Relaxed structures: Fddd TiSi2(001) on P4/mmm FePt(101)

2 cells of TiSi2(001) on 3 of FePt(101), with [110] along [10-1]; the film is strained by −0.9% and −3.2% in the plane and +1.1% along its normal. The learned potential PET-MAD placed the film on the substrate, for up to three pairs of terminations. DFT then relaxed up to 6 Å on each side of the interface, with the rest of the substrate held and the rest of the film rigid, and the same atoms of each slab alone.

The interface (18 Fe, 18 Pt, 24 Si and 12 Ti atoms), relaxed in r2SCAN+rVV10:
72
Lattice="0 4.6038 0 -8.1816 0 0 0 0 38.4" pbc="T T F"
Fe -5.454 1.13 7.338
Fe -2.727 1.13 7.338
Fe 0 1.13 7.338
Pt -6.818 3.432 7.338
Pt -4.091 3.432 7.338
Pt -1.364 3.432 7.338
Pt -6.818 0.444 9.536
Pt -4.091 0.444 9.536
Pt -1.364 0.444 9.536
Fe -5.454 2.746 9.536
Fe -2.727 2.746 9.536
Fe 0 2.746 9.536
Pt -6.818 2.059 11.733
Pt -4.091 2.059 11.733
Pt -1.364 2.059 11.733
Fe -5.454 4.361 11.733
Fe -2.727 4.361 11.733
Fe 0 4.361 11.733
Fe -5.457 1.418 13.925
Fe -2.72 1.413 13.922
Fe -0.012 1.415 13.924
Pt -6.818 3.707 13.936
Pt -4.096 3.703 13.931
Pt -1.365 3.703 13.931
Pt -1.368 0.743 16.102
Pt -6.821 0.758 16.094
Pt -4.096 0.754 16.084
Fe -8.164 3.039 16.145
Fe -2.756 3.045 16.139
Fe -5.461 3.032 16.194
Fe -5.461 4.532 18.208
Fe -8.18 4.563 18.224
Fe -2.752 4.564 18.231
Pt -1.379 2.339 18.313
Pt -4.096 2.23 18.423
Pt -6.827 2.232 18.451
Si -8.153 3.181 20.349
Si -6.802 0.742 20.406
Si -4.042 0.767 20.407
Si -2.719 3.167 20.364
Ti -1.319 0.821 20.48
Ti -5.409 3.138 20.539
Ti -1.319 3.194 22.538
Si -8.098 0.922 22.587
Ti -5.407 0.904 22.572
Si -2.721 0.866 22.597
Si -6.817 3.167 22.619
Si -3.998 3.225 22.608
Ti -3.355 2.045 24.749
Si -0.659 2.021 24.723
Si -6.056 2.082 24.74
Si -4.746 4.322 24.73
Si -1.962 4.376 24.724
Ti -7.447 4.356 24.75
Ti -7.448 2.045 26.86
Si -4.754 2.018 26.871
Si -1.959 2.073 26.868
Ti -3.357 4.347 26.86
Si -0.664 4.32 26.871
Si -6.05 4.375 26.868
Si -6.772 0.864 28.995
Si -4.031 0.929 28.996
Ti -1.313 0.895 29.022
Si -8.122 3.231 28.996
Ti -5.404 3.197 29.022
Si -2.681 3.166 28.995
Si -8.031 0.908 31.114
Si -2.775 0.886 31.116
Si -6.865 3.188 31.116
Si -3.94 3.21 31.114
Ti -5.402 0.897 31.156
Ti -1.312 3.199 31.156

The strained slab of Fddd TiSi2(001) alone (24 Si and 12 Ti atoms), relaxed in r2SCAN+rVV10:
36
Lattice="0 4.6038 0 -8.1816 0 0 0 0 24" pbc="T T F"
Si -6.882 0.851 6.648
Si -4.021 0.886 6.648
Ti -1.361 0.869 6.618
Si -8.112 3.188 6.648
Ti -5.452 3.171 6.618
Si -2.791 3.153 6.648
Si -2.755 0.836 8.792
Si -8.148 0.9 8.792
Ti -5.452 0.868 8.764
Si -6.846 3.138 8.792
Si -4.057 3.202 8.792
Ti -1.361 3.17 8.764
Si -6.099 2.049 10.931
Ti -3.407 2.019 10.942
Si -0.714 1.988 10.93
Ti -7.497 4.321 10.942
Si -4.804 4.29 10.93
Si -2.008 4.351 10.931
Ti -7.497 2.018 13.049
Ti -3.407 4.32 13.049
Si -4.803 1.991 13.06
Si -2.008 2.046 13.057
Si -6.099 4.348 13.057
Si -0.713 4.293 13.06
Si -6.821 0.837 15.184
Si -4.08 0.902 15.185
Ti -1.362 0.868 15.211
Si -2.73 3.139 15.184
Si -8.171 3.204 15.185
Ti -5.453 3.17 15.211
Si -8.08 0.881 17.303
Ti -5.451 0.87 17.345
Si -2.824 0.859 17.306
Si -6.915 3.161 17.306
Si -3.989 3.183 17.303
Ti -1.361 3.172 17.345
